Relaxed surfaces of CoFe4B3 (I4/mcm)

Miller indices refer to the conventional cell with roughly a = 5.3 Å, c = 9.4 Å. A slab's termination, or an adsorbate's site, needn't be the most stable one. Unless it was free, the lattice is the bulk crystal's, which may come from another functional.

A (105) slab (36 B, 12 Co and 48 Fe atoms, net moment 92.7 μB), relaxed in PBEsol with the first 41 atoms held:
96
Lattice="5.1492 0 0 -2.5746 13.8379 0 0 0 27.0383" pbc="T T F"
Fe -0.872 8.237 11.153
B -0.638 12.179 11.229
B 0 4.656 11.468
B 1.937 10.971 11.706
Fe 4.277 1.075 11.782
Fe 0.872 6.615 11.793
Co 0 10.377 11.94
Fe 1.703 0.302 12.087
Fe 3.446 5.842 12.097
B 3.212 9.784 12.174
B 2.575 2.261 12.412
Fe 1.703 4.22 12.737
B 0.638 8.576 12.65
Fe 0.872 12.518 12.727
Co 2.575 7.982 12.884
Fe 4.277 3.447 13.042
Fe -1.703 11.745 13.031
B -0.638 7.389 13.118
B 2.575 13.704 13.357
B 1.937 6.181 13.595
Fe 0.872 1.824 13.682
Fe 1.703 10.123 13.671
Co 0 5.587 13.829
Fe 3.446 1.051 13.987
Fe -0.872 9.35 13.976
B 3.212 4.994 14.063
B 0 11.309 14.301
B 0.638 3.785 14.539
Fe 0.872 7.728 14.616
Fe -0.872 13.267 14.626
Co 2.575 3.192 14.773
Fe 3.446 6.955 14.921
Fe 1.703 12.494 14.931
B 4.511 2.599 15.007
B 2.575 8.914 15.246
B 1.937 1.39 15.484
Fe 1.703 5.333 15.56
Fe -1.703 10.872 15.571
Co 0 0.797 15.718
Fe 4.277 4.56 15.865
Fe 0.872 10.099 15.876
Fe 4.211 4.994 7.26
Fe 1.682 4.211 7.529
B -0.715 6.903 7.978
Fe 3.442 2.504 8.119
B 0.624 5.82 8.191
Co 2.558 6.346 8.278
Fe 0.889 1.694 8.421
B 3.19 4.431 8.903
Fe 4.273 0.033 9.045
Fe 3.472 8.415 9.015
Co -0.001 3.796 9.078
Fe 0.768 7.605 9.231
B 1.943 3.21 9.351
Fe -0.885 13.064 9.356
B 4.521 1.967 9.817
B 0.015 9.509 9.761
Fe -0.851 5.922 9.908
Co 2.577 1.335 10.014
Fe 0.865 11.376 9.953
Fe 1.672 5.149 10.163
Fe -1.644 10.63 10.228
B 0.626 0.764 10.29
B 2.538 7.096 10.476
Fe 3.442 3.494 10.82
Fe 1.719 9.022 10.846
B 0.632 13.353 10.759
Co 2.568 12.754 10.96
Fe 0.875 2.712 11.121
B 3.203 0.223 15.969
B -0.038 6.47 16.245
Fe 0.935 2.935 16.55
Fe -0.872 8.427 16.541
B -1.949 12.825 16.456
Co -0.001 12.222 16.643
Fe 3.462 2.207 16.805
Fe 1.724 7.647 16.804
B 1.954 11.645 16.907
B 2.587 4.075 16.957
B -0.617 10.389 17.375
Fe 1.692 0.506 17.452
Fe 3.332 5.985 17.488
Co 2.579 9.773 17.515
B 0.012 1.565 17.648
Fe 0.894 5.163 17.721
Fe 1.685 13.616 17.746
B 0.625 9.184 17.798
Co -0.008 7.241 18.436
Fe -1.678 11.887 18.389
B 3.222 7.732 18.608
Fe 0.918 11.161 18.639
B 0.006 12.943 18.581
B 1.861 6.701 18.755
Fe -0.897 9.396 19.174
Fe 1.649 8.671 19.402
B 2.579 10.452 19.487
